Relaxed surfaces of CaTm2Se4 (Pnma)

Miller indices refer to the conventional cell with roughly a = 13.4 Å, b = 4.0 Å, c = 13.6 Å. A slab's termination, or an adsorbate's site, needn't be the most stable one. Unless it was free, the lattice is the bulk crystal's, which may come from another functional.

A (001) slab (4 Ca, 16 Se and 8 Tm atoms), relaxed in r2SCAN:
28
Lattice="4.0022 0 0 0 13.3606 0 0 0 29.19" pbc="T T F"
Se 1.001 9.607 7.709
Tm 3.002 11.216 8.6
Se 1.001 13.188 9.121
Se 3.002 6.34 9.588
Tm 1.001 8.127 10.078
Ca 3.002 1.591 10.206
Se 3.002 10.014 11.008
Se 1.001 3.404 11.356
Tm 3.002 5.328 12.122
Ca 1.001 11.519 12.541
Se 3.002 0.324 12.77
Se 1.001 7.129 12.897
Tm 1.001 1.961 13.849
Se 3.002 3.774 14.589
Se 3.002 10.455 14.601
Tm 1.001 8.641 15.341
Se 1.001 0.448 16.293
Se 3.002 7.004 16.42
Ca 1.001 4.839 16.649
Tm 3.002 12.008 17.068
Se 1.001 10.084 17.834
Se 3.002 3.334 18.182
Ca 3.002 8.271 18.984
Tm 1.001 1.447 19.112
Se 3.002 13.021 19.602
Se 1.001 6.508 20.069
Tm 3.002 4.535 20.59
Se 1.001 2.926 21.481
